Relaxed structures from a DFT study of interstitial H near the interface of Hf0.5Zr0.5O2/SiO2 on Si(001)

They can include metastable forms and reference structures, such as a clean host or a free molecule. Learned potentials proposed many of the starting structures, and made any amorphous part.

A periodic cell (H5Hf17O130Si122Zr16, net moment 1 μB), relaxed in r2SCAN:
290
Lattice="10.8885 0 0 0 10.8885 0 1.0861 -0.355 38.0228" pbc="T T T"
O 2.873 2.74 0.132
O 8.322 8.108 0.188
Si 4.049 3.867 0.282
Si 9.462 9.269 0.26
Si 1.613 1.741 0.411
Si 2.01 7.055 0.38
Si 4.114 9.39 0.418
Si 7.204 6.97 0.5
Si 7.51 1.797 0.579
Si 9.189 3.573 0.605
Si 0.248 8.154 1.542
Si 2.839 0.058 1.613
Si 8.491 0.019 1.717
Si 5.682 2.791 1.66
Si 3.038 5.468 1.721
Si 5.641 8.198 1.746
Si 0.115 2.764 1.849
Si 8.319 5.384 1.796
Si 4.28 1.384 2.98
Si 9.793 6.798 2.998
Si 1.538 9.537 2.999
Si 1.57 4.16 3.071
Si 4.35 6.807 3.133
Si 7.042 9.574 3.052
Si 9.795 1.296 3.193
Si 6.938 4.109 3.165
Si 5.638 0.031 4.388
Si 2.936 2.742 4.381
Si 8.36 2.708 4.444
Si 0.223 5.493 4.442
Si 2.92 8.194 4.389
Si 8.412 8.168 4.374
Si 5.654 5.472 4.54
Si 0.266 10.84 4.497
Si 1.615 1.376 5.795
Si 6.991 1.366 5.788
Si 4.26 4.084 5.808
Si 9.743 4.094 5.78
Si 1.577 6.848 5.787
Si 7.067 6.84 5.812
Si 4.293 9.546 5.769
Si 9.744 9.5 5.801
Si 8.37 -0.001 7.122
Si 0.223 2.731 7.14
Si 5.646 2.732 7.146
Si 2.918 5.474 7.142
Si 5.67 8.195 7.146
Si 2.959 0.021 7.168
Si 8.402 5.452 7.171
Si 0.214 8.161 7.171
Si 4.323 1.383 8.534
Si 9.725 1.363 8.486
Si 1.57 4.118 8.503
Si 7.008 4.085 8.508
Si 4.302 6.811 8.502
Si 9.752 6.809 8.548
Si 1.578 9.531 8.509
Si 7.035 9.55 8.516
Si 11.064 -0.019 9.842
Si 5.701 0.028 9.882
Si 8.356 2.709 9.864
Si 2.963 2.786 9.85
Si 5.656 5.448 9.873
Si 11.105 5.444 9.899
Si 2.958 8.182 9.868
Si 8.375 8.179 9.891
Si 1.569 1.381 11.09
Si 9.691 4.084 11.213
Si 1.593 6.823 11.232
Si 6.997 6.817 11.239
Si 4.36 9.538 11.211
Si 7.036 1.362 11.302
Si 4.326 4.107 11.288
Si 9.714 9.539 11.283
Si 2.972 0.085 12.421
Si 11.068 2.656 12.454
Si 2.973 5.517 12.621
Si 8.345 5.46 12.595
Si 5.687 8.185 12.646
Si 11.118 8.175 12.597
Si 8.338 -0.036 12.714
Si 5.686 2.731 12.676
Si 1.539 4.042 13.73
Si 1.674 9.608 13.771
Si 4.288 1.311 13.948
Si 9.792 1.325 13.953
Si 9.74 6.815 13.951
Si 7.019 4.122 14.055
Si 4.26 6.924 14.064
Si 7.009 9.483 14.173
Si 2.635 2.518 15.086
Si 10.948 5.184 15.093
Si 0.566 0.184 15.193
Si 8.736 2.968 15.217
Si 3.286 8.775 15.247
Si 5.853 5.771 15.334
Si 5.102 10.402 15.262
Si 8.248 7.848 15.479
O 1.576 1.394 15.628
O 9.856 4.084 15.7
O 7.067 6.767 15.787
H 0.857 5.815 16.167
O 3.072 3.325 16.426
O 8.187 2.193 16.547
O 11.215 10.255 16.598
H 5.379 -0.049 16.661
O 5.097 5.429 16.736
O 2.499 8.653 16.714
O 8.923 8.114 16.96
Si 1.298 9.366 17.571
O 6.485 3.59 17.888
Si 7.857 2.741 18.037
Si 2.595 3.381 17.973
O 10.035 5.924 17.977
O 1.069 3.977 18.074
Si 5.307 4.669 18.14
Si 9.792 7.513 18.206
O 11.232 8.25 18.249
O 9.227 3.49 18.528
O 2.678 1.9 18.592
Si 10.509 4.512 18.644
O 3.826 4.215 18.653
O 1.988 10.26 18.73
O 7.421 1.547 19.007
O 5.929 5.599 19.31
Si 2.083 0.764 19.562
O 9.001 7.738 19.631
O 0.575 1.267 19.919
O 6.642 10.104 19.994
O 10.752 4.786 20.21
Si 7.522 0.568 20.277
O 9.121 0.271 20.421
Si 6.379 5.232 20.824
O 2.949 0.606 20.911
Si 10.376 1.037 21.066
O 7.835 4.597 21.086
Si 9.21 8.021 21.223
Hf 5.993 8.838 21.34
O 5.305 4.18 21.472
O 6.362 6.705 21.522
O 10.407 8.976 21.53
O 7.095 1.218 21.682
O 3.277 5.766 21.71
Zr 9.74 4.49 21.825
O 10.027 2.431 21.891
O 4.142 8.253 21.926
O 7.872 8.616 22.042
O 9.356 6.631 22.105
O 2.884 3.154 22.215
Si 3.918 4.38 22.247
O 1.549 7.677 22.19
O 10.994 0.291 22.37
Si 3.023 7.19 22.418
O 5.391 10.305 22.606
Hf 3.185 1.061 22.829
Zr 0.687 9.237 23.133
O 11.318 4.8 23.165
O 2.57 9.984 23.301
Zr 7.587 6.657 23.358
Hf 6.596 0.863 23.577
O 4.94 1.976 23.62
O 1.602 1.822 23.762
O 3.857 4.613 23.905
O 8.863 4.883 23.949
O 6.457 5.034 23.866
Hf 10.441 1.563 23.972
O 8.422 1.991 24.024
O 3.34 7.211 24.09
O 5.878 7.631 24.088
Hf 1.871 3.831 24.215
Zr 4.425 9.215 24.168
O 11.47 7.848 24.713
Zr 10.443 6.034 24.753
O 8.726 7.469 24.825
O 10.642 10.651 24.79
O 6.25 10.154 24.923
Zr 7.509 3.628 25.041
O 3.722 0.33 25.09
Hf 5.036 5.955 25.05
O 10.999 3.098 25.291
O 1.395 5.485 25.493
O 6.605 1.683 25.59
Zr 4.565 2.209 25.829
O 2.703 3.028 25.964
O 5.583 4.064 26.014
Hf 2.135 7.323 26.074
O 3.708 8.759 26.089
O 6.701 6.296 26.372
O 9.798 6.007 26.646
O 3.748 6.064 26.58
O 8.633 9.75 26.552
Hf 8.291 7.59 26.824
Hf 10.528 10.443 26.826
Zr 6.83 10.632 26.808
O 1.459 0.802 26.94
O 8.013 3.756 26.942
O 1.261 9.133 26.931
Zr 3.024 10.478 26.95
O 9.941 1.482 27.078
Hf 0.928 2.74 27.182
O 4.728 0.806 27.422
O 6.56 8.788 27.649
Zr 6.469 4.895 27.943
O 1.818 6.867 28.101
O 9.949 7.947 28.092
O 7.339 1.091 28.246
O 10.377 3.925 28.281
Hf 8.861 2.513 28.388
O 2.194 3.795 28.395
Zr 3.374 5.491 28.583
O 8.034 6.16 28.611
O 4.788 3.837 28.68
Hf 9.969 5.881 28.765
O 5.203 6.463 28.921
O 10.6 10.354 28.938
O 2.752 9.704 28.968
Zr 11.697 8.52 29.051
Zr 5.59 1.903 29.157
O 7.284 3.466 29.439
O 0.879 1.881 29.459
Hf 5.777 8.341 29.471
O 5.421 10.456 29.726
O 3.712 1.514 29.925
O 11.011 6.949 30.22
Hf 2.349 2.978 30.253
O 9.201 1.893 30.358
O 2.812 5.152 30.475
O 7.339 8.109 30.542
Hf 3.628 10.382 30.574
Zr 10.912 0.48 30.67
O 9.46 4.693 30.88
O 4.405 8.47 30.992
O 11.755 9.37 30.996
O 5.865 2.624 31.335
Zr 7.95 3.119 31.417
H 7.823 5.745 31.561
O 1.984 0.872 31.678
O 1.003 3.672 31.72
O 7.131 5.236 32.026
O 3.48 3.394 32.147
Si 10.542 4.493 32.058
Si 7.699 8.451 32.07
Hf 11.135 7.86 32.221
O 9.125 7.811 32.349
O 9.909 0.173 32.418
O 2.345 7.234 32.365
O 7.504 10.013 32.354
Zr 2.453 5.179 32.54
Si 4.834 2.651 32.587
O 11.188 5.806 32.729
O 7.783 1.711 32.768
O 3.237 9.876 32.787
Si 8.432 0.267 33.048
O 4.296 1.16 32.976
O 4.759 5.985 33.047
O 6.495 7.723 32.987
Hf 4.004 7.996 33.035
Si 2.782 0.517 33.066
O 9.738 3.588 33.178
Si 6.36 6.086 33.249
O 5.458 3.387 33.916
O 11.168 8.735 34.009
O 1.957 0.81 34.388
O 2.445 5.233 34.513
O 7.233 5.792 34.572
O 8.25 0.057 34.66
Si 9.996 3.434 34.831
O 3.408 7.651 34.911
O 11.529 2.9 35.153
O 9.256 7.468 35.335
O 8.814 2.495 35.368
O 3.505 2.584 35.4
Si 5.13 2.847 35.445
O 9.655 4.907 35.395
Si 10.75 8.158 35.446
Si 1.983 1.979 35.52
Si 2.442 6.485 35.536
O 6.206 1.611 35.585
Si 8.512 6.055 35.579
Si 7.807 1.249 35.662
O 11.82 7.005 35.819
O 5.459 3.84 36.699
O 10.797 9.243 36.685
O 1.894 1.286 36.981
O 2.87 5.91 36.996
O 7.858 6.001 37.061
O 8.125 0.788 37.166
H 5.849 9.603 37.229
H 10.762 3.637 37.298
O 4.117 7.9 37.965

A periodic cell (H5Hf17O130Si122Zr16, charge -1), relaxed in r2SCAN:
290
Lattice="10.8885 0 0 0 10.8885 0 1.0861 -0.355 38.0228" pbc="T T T"
O 2.895 2.727 0.196
O 8.359 8.119 0.236
Si 4.078 3.85 0.301
Si 9.512 9.265 0.273
Si 2.057 7.044 0.386
Si 4.152 9.393 0.444
Si 1.647 1.71 0.454
Si 7.235 6.978 0.507
Si 7.544 1.776 0.605
Si 9.216 3.563 0.638
Si 0.287 8.137 1.552
Si 2.877 0.046 1.653
Si 8.537 0.009 1.742
Si 5.714 2.779 1.678
Si 3.074 5.459 1.737
Si 8.34 5.381 1.809
Si 5.676 8.195 1.768
Si 0.144 2.752 1.875
Si 4.314 1.379 3.005
Si 9.821 6.79 3.007
Si 1.567 9.521 3.018
Si 1.6 4.155 3.084
Si 4.379 6.803 3.148
Si 7.076 9.571 3.069
Si 9.824 1.291 3.221
Si 6.963 4.104 3.179
Si 5.668 0.023 4.406
Si 2.962 2.737 4.395
Si 2.946 8.183 4.406
Si 8.441 8.159 4.385
Si 8.383 2.704 4.459
Si 0.248 5.485 4.452
Si 0.294 10.828 4.514
Si 5.678 5.465 4.554
Si 1.639 1.369 5.806
Si 7.014 1.362 5.802
Si 4.281 4.081 5.82
Si 9.766 4.089 5.791
Si 1.597 6.841 5.799
Si 7.091 6.834 5.822
Si 4.317 9.54 5.781
Si 9.766 9.493 5.813
Si 8.391 -0.008 7.131
Si 0.242 2.723 7.148
Si 2.981 0.014 7.177
Si 5.663 2.728 7.155
Si 8.421 5.445 7.179
Si 2.936 5.467 7.152
Si 0.233 8.154 7.18
Si 5.691 8.186 7.154
Si 4.339 1.379 8.54
Si 9.742 1.357 8.493
Si 1.586 4.111 8.509
Si 7.023 4.08 8.514
Si 4.319 6.806 8.508
Si 1.594 9.526 8.514
Si 7.053 9.544 8.521
Si 9.769 6.804 8.554
Si 11.079 -0.026 9.847
Si 5.715 0.023 9.882
Si 8.368 2.702 9.866
Si 2.975 2.78 9.855
Si 5.669 5.441 9.878
Si 11.118 5.436 9.901
Si 2.971 8.176 9.871
Si 8.389 8.172 9.894
Si 1.579 1.378 11.093
Si 9.699 4.08 11.211
Si 1.602 6.816 11.231
Si 7.007 6.813 11.239
Si 4.37 9.537 11.208
Si 7.045 1.357 11.303
Si 4.336 4.102 11.29
Si 9.725 9.533 11.284
Si 2.983 0.082 12.42
Si 11.072 2.651 12.451
Si 2.978 5.511 12.619
Si 8.352 5.454 12.592
Si 5.692 8.183 12.638
Si 11.125 8.165 12.595
Si 8.343 -0.043 12.711
Si 5.694 2.725 12.677
Si 1.538 4.04 13.725
Si 1.681 9.603 13.759
Si 9.791 1.322 13.947
Si 9.742 6.809 13.948
Si 4.293 1.31 13.952
Si 7.023 4.119 14.05
Si 4.263 6.925 14.051
Si 7.008 9.48 14.165
Si 2.629 2.513 15.079
Si 10.949 5.179 15.093
Si 0.563 0.174 15.176
Si 8.732 2.962 15.215
Si 3.287 8.772 15.241
Si 5.847 5.769 15.319
Si 5.105 10.398 15.261
Si 8.241 7.845 15.465
O 1.575 1.381 15.611
O 9.857 4.075 15.689
O 7.063 6.761 15.778
H 0.86 5.811 16.164
O 3.042 3.33 16.416
O 8.17 2.187 16.536
O 11.203 10.237 16.57
H 5.387 -0.06 16.66
O 5.062 5.426 16.701
O 2.496 8.648 16.699
O 8.917 8.132 16.933
Si 1.287 9.357 17.554
O 6.453 3.594 17.841
O 9.997 5.929 17.942
Si 7.824 2.746 18.024
Si 2.556 3.389 17.964
O 1.034 3.992 18.052
Si 5.277 4.672 18.113
Si 9.773 7.519 18.186
O 11.227 8.233 18.218
O 9.194 3.498 18.503
O 2.626 1.907 18.571
O 3.796 4.22 18.631
Si 10.472 4.524 18.633
O 1.964 10.265 18.701
O 7.371 1.559 18.99
O 5.903 5.615 19.259
Si 2.033 0.767 19.544
O 8.979 7.771 19.594
O 11.407 1.25 19.888
O 6.574 10.127 19.985
O 10.715 4.811 20.188
Si 7.463 0.583 20.271
O 9.062 0.281 20.404
Si 6.337 5.261 20.787
O 2.903 0.608 20.882
Si 10.32 1.047 21.048
O 7.786 4.608 21.03
Si 9.177 8.055 21.191
Hf 5.935 8.865 21.35
O 5.242 4.217 21.41
O 6.328 6.742 21.458
O 10.373 9.009 21.5
O 7.039 1.25 21.665
O 3.21 5.799 21.651
O 9.969 2.45 21.844
Zr 9.682 4.506 21.805
O 4.068 8.284 21.818
O 9.315 6.653 22.047
O 7.84 8.648 22.001
O 2.832 3.167 22.137
Si 3.848 4.405 22.179
O 1.488 7.703 22.169
O 10.942 0.32 22.357
Si 2.97 7.227 22.361
O 5.308 10.36 22.593
Hf 3.135 1.091 22.797
O 11.266 4.792 23.124
Zr 11.53 9.27 23.124
Zr 7.555 6.705 23.32
O 2.529 10.011 23.284
Hf 6.531 0.908 23.568
O 4.858 2.013 23.6
O 1.559 1.856 23.73
O 3.791 4.643 23.833
O 6.411 5.072 23.774
O 8.814 4.921 23.89
Hf 10.397 1.602 23.962
O 8.374 2.022 24.001
O 3.31 7.254 24.033
O 5.821 7.697 23.972
Hf 1.819 3.867 24.196
Zr 4.378 9.261 24.16
Zr 10.396 6.094 24.702
O 8.701 7.545 24.734
O 11.455 7.908 24.697
O 10.596 -0.185 24.788
Hf 4.989 5.987 24.95
O 6.233 10.19 24.891
Zr 7.467 3.675 25.008
O 3.677 0.372 25.088
O 10.959 3.117 25.285
O 1.366 5.53 25.444
O 6.537 1.725 25.553
Zr 4.502 2.257 25.807
O 2.66 3.072 25.932
O 5.538 4.082 25.896
Hf 2.121 7.35 26.043
O 3.665 8.799 26.058
O 6.657 6.327 26.224
O 3.742 6.049 26.512
O 9.717 6.04 26.515
O 8.638 9.737 26.616
Zr 6.828 -0.245 26.783
Hf 8.327 7.538 26.792
Hf 10.516 10.504 26.84
O 7.934 3.765 26.914
O 1.218 9.156 26.917
O 1.442 0.856 26.958
Zr 2.988 10.509 26.97
O 9.906 1.52 27.11
Hf 0.847 2.802 27.208
O 4.672 0.893 27.392
O 6.426 8.848 27.587
Zr 6.443 4.972 27.844
O 1.951 6.95 28.081
O 7.236 1.165 28.198
O 9.934 7.838 28.216
O 10.301 3.962 28.298
Hf 8.831 2.561 28.447
O 4.883 3.631 28.425
O 2.203 3.765 28.396
O 7.894 6.244 28.409
Zr 3.317 5.494 28.535
O 5.157 6.419 28.898
O 2.746 9.73 28.939
O 10.589 10.331 28.922
Zr 11.693 8.501 29.049
Hf 9.794 5.93 29.148
Zr 5.595 1.888 29.253
Hf 5.778 8.352 29.436
O 0.849 1.911 29.515
O 7.289 3.535 29.47
O 5.377 10.483 29.708
O 3.707 1.511 29.952
O 9.141 1.764 30.308
Hf 2.345 2.965 30.298
O 11.209 6.911 30.265
O 2.862 5.097 30.439
O 7.391 8.379 30.434
H 8.761 6.4 30.517
Hf 3.584 10.363 30.585
Zr 10.844 0.478 30.66
O 9.704 4.386 30.926
O 4.419 8.48 30.967
O 0.905 9.37 30.98
O 5.898 2.422 31.33
Zr 7.959 3.215 31.479
O 1.993 0.85 31.698
O 1.183 3.621 31.915
Si 7.746 8.496 32.002
O 3.627 3.409 32.098
Si 10.679 4.4 32.189
O 7.12 4.91 32.191
Hf 11.198 7.849 32.227
O 9.227 8.027 32.328
O 9.905 0.16 32.432
O 2.447 7.212 32.366
O 7.454 10.026 32.445
Si 4.895 2.58 32.605
Zr 2.606 5.178 32.566
O 11.253 5.796 32.75
O 7.841 1.765 32.833
O 6.571 7.613 32.806
O 3.247 9.844 32.802
O 4.28 1.136 33.034
Hf 4.107 7.974 33.024
Si 8.43 0.286 33.068
Si 2.774 0.479 33.089
O 4.802 5.971 33.055
Si 6.453 5.971 33.17
O 9.873 3.536 33.319
O 5.478 3.303 33.956
O 11.298 8.704 34.041
O 1.954 0.788 34.419
O 2.496 5.209 34.54
O 7.268 5.876 34.59
O 8.306 0.072 34.694
O 3.484 7.636 34.913
Si 10.047 3.426 34.953
O 11.571 2.877 35.309
O 9.341 7.467 35.359
O 3.535 2.527 35.475
O 8.851 2.502 35.502
Si 5.158 2.793 35.478
O 9.682 4.908 35.487
Si 2.518 6.476 35.54
Si 10.838 8.141 35.462
Si 2.013 1.927 35.576
Si 8.543 6.077 35.582
Si 7.852 1.235 35.71
O 6.242 1.573 35.663
O 11.904 6.996 35.883
O 5.481 3.808 36.726
O 10.861 9.233 36.709
O 1.945 1.2 37.032
O 2.96 5.897 37.005
O 7.876 6.045 37.073
O 8.16 0.735 37.214
H 5.886 9.615 37.26
H 10.813 3.652 37.354
O 4.15 7.909 38.001

A periodic cell (H5Hf17O130Si122Zr16, net moment 1 μB), relaxed in r2SCAN:
290
Lattice="10.8885 0 0 0 10.8885 0 1.0861 -0.355 38.0228" pbc="T T T"
O 2.876 2.737 0.132
O 8.318 8.099 0.182
Si 4.051 3.864 0.286
Si 9.459 9.26 0.26
Si 1.615 1.74 0.415
Si 2.009 7.046 0.384
Si 4.11 9.383 0.417
Si 7.197 6.963 0.49
Si 7.511 1.787 0.571
Si 9.19 3.564 0.602
Si 0.245 8.146 1.541
Si 2.837 0.051 1.611
Si 8.489 0.011 1.716
Si 5.684 2.781 1.657
Si 3.038 5.462 1.725
Si 5.638 8.191 1.744
Si 8.315 5.377 1.786
Si 0.114 2.758 1.852
Si 4.279 1.377 2.978
Si 9.788 6.79 2.994
Si 1.536 9.531 2.997
Si 7.04 9.567 3.05
Si 1.568 4.154 3.073
Si 4.35 6.802 3.134
Si 9.794 1.289 3.193
Si 6.938 4.102 3.161
Si 5.636 0.024 4.386
Si 2.936 2.735 4.38
Si 8.36 2.702 4.442
Si 0.22 5.488 4.441
Si 2.918 8.189 4.389
Si 8.41 8.161 4.372
Si 5.655 5.464 4.538
Si 0.265 10.833 4.497
Si 1.614 1.369 5.794
Si 6.99 1.36 5.786
Si 4.259 4.078 5.806
Si 9.742 4.088 5.78
Si 1.574 6.843 5.786
Si 7.066 6.833 5.811
Si 4.292 9.541 5.769
Si 9.742 9.493 5.8
Si 8.369 -0.007 7.12
Si 0.222 2.726 7.139
Si 5.644 2.727 7.144
Si 2.917 5.469 7.14
Si 5.669 8.189 7.145
Si 2.959 0.016 7.167
Si 8.401 5.446 7.17
Si 0.212 8.156 7.17
Si 4.322 1.377 8.533
Si 9.724 1.357 8.485
Si 1.569 4.112 8.502
Si 7.006 4.079 8.507
Si 4.301 6.806 8.5
Si 9.751 6.804 8.547
Si 1.577 9.526 8.508
Si 7.034 9.544 8.515
Si 11.063 -0.024 9.841
Si 2.962 2.782 9.85
Si 5.701 0.023 9.881
Si 8.355 2.704 9.863
Si 5.655 5.443 9.872
Si 11.104 5.439 9.898
Si 2.957 8.177 9.867
Si 8.374 8.174 9.891
Si 1.568 1.377 11.088
Si 9.69 4.08 11.212
Si 1.592 6.819 11.231
Si 6.996 6.812 11.239
Si 4.359 9.534 11.211
Si 7.035 1.357 11.302
Si 4.325 4.103 11.287
Si 9.713 9.534 11.282
Si 2.972 0.081 12.42
Si 11.067 2.651 12.451
Si 2.973 5.514 12.62
Si 8.344 5.455 12.595
Si 5.686 8.181 12.646
Si 11.118 8.171 12.596
Si 8.337 -0.041 12.713
Si 5.686 2.727 12.676
Si 1.538 4.038 13.726
Si 1.674 9.605 13.771
Si 4.287 1.308 13.948
Si 9.74 6.811 13.949
Si 9.792 1.321 13.951
Si 7.018 4.118 14.057
Si 4.259 6.92 14.064
Si 7.008 9.48 14.172
Si 2.635 2.517 15.084
Si 10.949 5.18 15.091
Si 0.566 0.182 15.193
Si 8.736 2.964 15.217
Si 3.285 8.772 15.247
Si 5.851 5.769 15.335
Si 5.102 10.399 15.262
Si 8.249 7.845 15.478
O 1.576 1.392 15.626
O 9.856 4.08 15.697
O 7.067 6.764 15.784
H 0.859 5.809 16.166
O 3.069 3.33 16.421
O 8.19 2.188 16.547
O 11.215 10.253 16.598
H 5.38 -0.053 16.66
O 5.096 5.434 16.739
O 2.499 8.652 16.714
O 8.924 8.108 16.959
Si 1.298 9.365 17.572
O 6.491 3.594 17.879
Si 7.859 2.74 18.035
Si 2.598 3.379 17.971
O 10.039 5.919 17.976
O 1.072 3.975 18.079
Si 5.311 4.669 18.14
Si 9.793 7.508 18.206
O 11.233 8.247 18.248
O 9.23 3.486 18.526
O 2.685 1.894 18.578
Si 10.511 4.508 18.647
O 3.83 4.211 18.652
O 1.987 10.258 18.73
O 7.413 1.551 19.007
O 5.931 5.595 19.314
Si 2.092 0.765 19.559
O 9.001 7.73 19.63
O 0.591 1.278 19.924
O 6.657 10.096 19.982
O 10.748 4.786 20.214
Si 7.534 0.561 20.269
O 9.137 0.276 20.394
Si 6.381 5.226 20.829
O 2.965 0.607 20.903
Si 10.381 1.042 21.06
O 7.836 4.588 21.086
Si 9.211 8.018 21.222
Hf 5.998 8.829 21.326
O 5.306 4.175 21.473
O 6.366 6.697 21.529
O 10.409 8.972 21.524
O 7.121 1.204 21.68
O 3.28 5.763 21.723
Zr 9.737 4.495 21.831
O 10.029 2.433 21.888
O 4.144 8.248 21.928
O 7.874 8.612 22.039
O 9.353 6.631 22.108
O 2.873 3.159 22.209
Si 3.92 4.373 22.25
O 1.548 7.673 22.194
O 10.987 0.291 22.367
Si 3.024 7.19 22.422
O 5.427 10.28 22.6
Hf 3.184 1.064 22.826
Zr 0.687 9.239 23.13
O 11.309 4.821 23.169
O 2.566 9.984 23.286
Zr 7.589 6.664 23.368
Hf 6.606 0.855 23.57
O 4.956 1.97 23.57
O 1.595 1.829 23.763
O 3.863 4.595 23.912
O 6.458 5.035 23.871
Hf 10.436 1.568 23.965
O 8.421 1.996 24.025
O 8.858 4.894 23.968
O 3.338 7.209 24.096
O 5.878 7.625 24.093
Hf 1.86 3.842 24.203
Zr 4.428 9.219 24.166
O 11.474 7.863 24.719
O 10.638 -0.227 24.797
Zr 10.44 6.045 24.768
O 8.728 7.492 24.834
O 6.263 10.153 24.932
O 3.745 0.33 25.034
Hf 5.036 5.952 25.047
Zr 7.492 3.62 25.052
O 10.982 3.109 25.284
O 1.394 5.507 25.499
O 6.592 1.69 25.58
Zr 4.5 2.194 25.761
O 2.661 3.078 25.965
O 5.599 4.076 26.032
Hf 2.145 7.355 26.069
O 3.722 8.777 26.09
O 6.699 6.336 26.385
O 3.76 6.073 26.588
O 8.632 9.776 26.587
O 9.788 6.03 26.662
Zr 6.801 -0.216 26.812
Hf 8.303 7.633 26.831
Hf 10.536 10.461 26.83
O 1.262 9.144 26.942
Zr 3.063 10.541 26.944
O 1.447 0.822 26.959
O 8.011 3.773 26.961
O 9.936 1.501 27.103
Hf 0.925 2.757 27.167
O 4.814 0.82 27.435
O 6.559 8.816 27.682
Zr 6.484 4.943 27.92
O 1.835 6.858 28.108
O 9.955 7.957 28.113
O 7.326 1.156 28.258
O 10.4 3.952 28.28
Hf 8.879 2.549 28.411
O 2.229 3.758 28.415
O 4.876 3.722 28.556
Zr 3.344 5.471 28.554
O 8.033 6.17 28.638
Hf 9.974 5.903 28.783
O 5.195 6.427 28.941
Zr 0.833 8.538 29.048
O 2.78 9.7 28.961
O 10.606 10.358 28.952
Zr 5.606 1.896 29.211
O 0.867 1.892 29.495
O 7.294 3.495 29.473
Hf 5.754 8.332 29.476
O 5.433 10.462 29.779
O 3.733 1.512 29.948
O 11.038 6.966 30.225
Hf 2.345 2.961 30.288
O 9.2 1.898 30.374
O 2.872 5.12 30.47
O 7.283 8.018 30.584
Hf 3.616 10.369 30.587
Zr 10.911 0.477 30.68
O 9.498 4.684 30.859
O 4.397 8.465 31.008
O 0.916 9.387 30.997
H 7.288 5.817 31.221
O 5.868 2.593 31.339
Zr 7.983 3.146 31.43
O 1.994 0.893 31.691
O 1.024 3.7 31.748
O 7.087 5.26 31.995
Si 10.552 4.52 32.061
Si 7.69 8.454 32.082
O 3.493 3.391 32.169
Hf 11.147 7.882 32.22
O 9.148 7.894 32.341
O 7.475 10.025 32.315
O 9.895 0.154 32.417
O 2.358 7.237 32.366
Zr 2.47 5.191 32.546
Si 4.845 2.643 32.601
O 11.19 5.833 32.736
O 7.793 1.723 32.768
O 3.23 9.882 32.798
Si 8.413 0.263 33.032
O 4.306 1.157 33.001
O 6.506 7.733 33.034
Si 2.788 0.525 33.078
O 4.75 6.005 33.072
Hf 4.002 8.008 33.06
O 9.738 3.607 33.173
Si 6.356 6.091 33.255
O 5.475 3.387 33.921
O 11.196 8.729 34.021
O 1.959 0.811 34.398
O 2.442 5.23 34.516
O 7.255 5.745 34.545
O 8.221 0.04 34.643
Si 10.001 3.428 34.827
O 3.39 7.653 34.927
O 11.535 2.903 35.147
O 9.258 7.455 35.315
O 8.827 2.473 35.351
O 3.511 2.589 35.401
O 9.659 4.893 35.41
Si 10.751 8.148 35.447
Si 1.988 1.985 35.524
Si 5.136 2.849 35.45
Si 2.433 6.477 35.546
O 6.208 1.612 35.591
Si 8.517 6.042 35.569
Si 7.808 1.238 35.653
O 11.809 6.987 35.836
O 5.462 3.842 36.704
O 10.791 9.235 36.684
O 1.895 1.292 36.984
O 2.869 5.897 37.001
O 7.847 6.006 37.045
O 8.135 0.776 37.155
H 5.845 9.594 37.226
H 10.768 3.623 37.296
O 4.114 7.891 37.966
